Relaxed point defects in AlLiPd2 (Fm-3m)

Each is one defect in a periodic cell, named by the atoms that it adds and removes. Nearby atoms may have rearranged, and its site needn't be the most stable one. Unless it was free, the lattice is the bulk crystal's, which may come from another functional.

One Pd vacancy (Al16Li16Pd31), relaxed in r2SCAN:
63
Lattice="-5.9824 5.9824 -5.9824 5.9824 5.9824 -5.9824 5.9824 -5.9824 -5.9824" pbc="T T T"
Pd 4.502 4.502 -16.451
Li 2.998 2.998 -14.96
Pd 4.505 4.505 -13.479
Pd 4.471 1.495 -13.445
Pd 1.495 4.471 -13.445
Al 3 3 -11.973
Li 5.986 2.998 -11.971
Li 2.998 5.986 -11.971
Al 5.978 5.978 -11.96
Li 2.902 0.089 -11.875
Li 0.089 2.902 -11.875
Pd 4.471 -1.48 -10.47
Pd 4.518 1.496 -10.469
Pd 7.478 1.496 -10.469
Pd 10.438 1.496 -10.469
Pd -1.48 4.471 -10.47
Pd 1.496 4.518 -10.469
Pd 4.471 4.471 -10.468
Pd 1.496 7.478 -10.469
Pd 1.496 10.438 -10.469
Li 0.089 0.089 -9.063
Li 2.902 2.902 -9.063
Li 2.998 -2.995 -8.967
Al 3 -0.008 -8.965
Li 5.986 -0.006 -8.967
Al 8.969 -0.004 -8.97
Li -2.995 2.998 -8.967
Al -0.008 3 -8.965
Al 5.987 2.995 -8.97
Li -0.006 5.986 -8.967
Al 2.995 5.987 -8.97
Li 5.976 5.976 -8.977
Al -0.004 8.969 -8.97
Pd 4.502 -4.486 -7.463
Pd 1.495 -1.48 -7.493
Pd 4.505 -1.514 -7.459
Pd -1.48 1.495 -7.493
Pd 4.471 1.496 -7.493
Pd 7.478 1.496 -7.478
Pd -4.486 4.502 -7.463
Pd -1.514 4.505 -7.459
Pd 1.496 4.471 -7.493
Pd 4.468 4.468 -7.497
Pd 1.496 7.478 -7.478
Pd 1.496 1.496 -7.447
Al 2.986 -2.987 -5.986
Li 2.998 -0.006 -5.978
Al 5.978 0.005 -5.986
Al -2.987 2.986 -5.986
Li -0.006 2.998 -5.978
Al 2.995 2.995 -5.977
Li 5.976 2.987 -5.989
Al 0.005 5.978 -5.986
Li 2.987 5.976 -5.989
Al 5.974 5.974 -5.991
Pd 1.496 -1.496 -4.487
Pd -1.496 1.496 -4.487
Pd 1.496 1.496 -4.487
Pd 4.487 1.496 -4.487
Pd 1.496 4.487 -4.487
Al 2.995 -0.004 -2.996
Al -0.004 2.995 -2.996
Pd 1.496 1.496 -1.527
